Relaxed point defects in Bi2Zr4N2Al (P63/mmc)

Each is one defect in a periodic cell, named by the atoms that it adds and removes. Nearby atoms may have rearranged, and its site needn't be the most stable one. Unless it was free, the lattice is the bulk crystal's, which may come from another functional.

One interstitial He atom (Al8Bi16HeN16Zr32), relaxed in r2SCAN with the lattice free:
73
Lattice="3.3058 5.7258 0.0003 3.3058 -5.7258 -0.0001 0.0013 0.0012 -40.1273" pbc="T T T"
Bi 3.307 -3.82 -38.159
Bi 1.654 -0.958 -38.159
Bi 4.96 -0.958 -38.159
Bi 3.307 1.905 -38.159
Zr 3.307 -1.912 -35.616
Zr 1.654 0.951 -35.616
Zr 4.96 0.951 -35.616
Zr 3.307 3.814 -35.616
N 3.306 -0.003 -34.359
N 1.654 2.86 -34.358
N 4.959 2.86 -34.359
N 3.307 5.722 -34.359
Zr 3.306 -3.821 -33.102
Zr 1.654 -0.958 -33.103
Zr 4.959 -0.958 -33.102
Zr 3.307 1.905 -33.102
Al 3.306 -1.912 -30.803
Al 1.654 0.95 -30.803
Al 4.959 0.951 -30.802
Al 3.307 3.814 -30.802
Zr 3.306 -3.821 -28.498
Zr 1.653 -0.958 -28.498
Zr 4.959 -0.958 -28.498
Zr 3.306 1.905 -28.498
N 3.306 -0.004 -27.245
N 1.653 2.859 -27.244
N 4.959 2.859 -27.245
N 3.306 5.722 -27.244
Zr 3.306 -1.912 -25.982
Zr 1.653 0.95 -25.982
Zr 4.959 0.951 -25.982
Zr 3.306 3.814 -25.981
Bi 3.305 -3.822 -23.455
Bi 1.653 -0.958 -23.451
Bi 4.959 -0.957 -23.454
Bi 3.307 1.904 -23.454
He 1.653 2.859 -20.071
Bi 3.305 -1.912 -16.689
Bi 1.653 0.949 -16.689
Bi 4.959 0.95 -16.692
Bi 3.307 3.814 -16.689
Zr 3.306 -3.821 -14.162
Zr 1.653 -0.958 -14.161
Zr 4.959 -0.958 -14.161
Zr 3.306 1.904 -14.161
N 3.306 -0.004 -12.898
N 1.653 2.859 -12.899
N 4.959 2.859 -12.898
N 3.306 5.722 -12.898
Zr 3.306 -1.913 -11.645
Zr 1.653 0.95 -11.645
Zr 4.959 0.95 -11.645
Zr 3.306 3.813 -11.645
Al 3.305 -3.822 -9.341
Al 1.653 -0.958 -9.341
Al 4.959 -0.958 -9.341
Al 3.306 1.904 -9.34
Zr 3.306 -1.913 -7.041
Zr 1.653 0.95 -7.041
Zr 4.959 0.95 -7.04
Zr 3.306 3.813 -7.041
N 3.306 -0.004 -5.784
N 1.653 2.859 -5.785
N 4.959 2.859 -5.784
N 3.306 5.722 -5.784
Zr 3.306 -3.821 -4.527
Zr 1.653 -0.959 -4.527
Zr 4.958 -0.959 -4.527
Zr 3.305 1.904 -4.527
Bi 3.306 -1.913 -1.984
Bi 1.653 0.95 -1.984
Bi 4.958 0.95 -1.984
Bi 3.305 3.813 -1.984
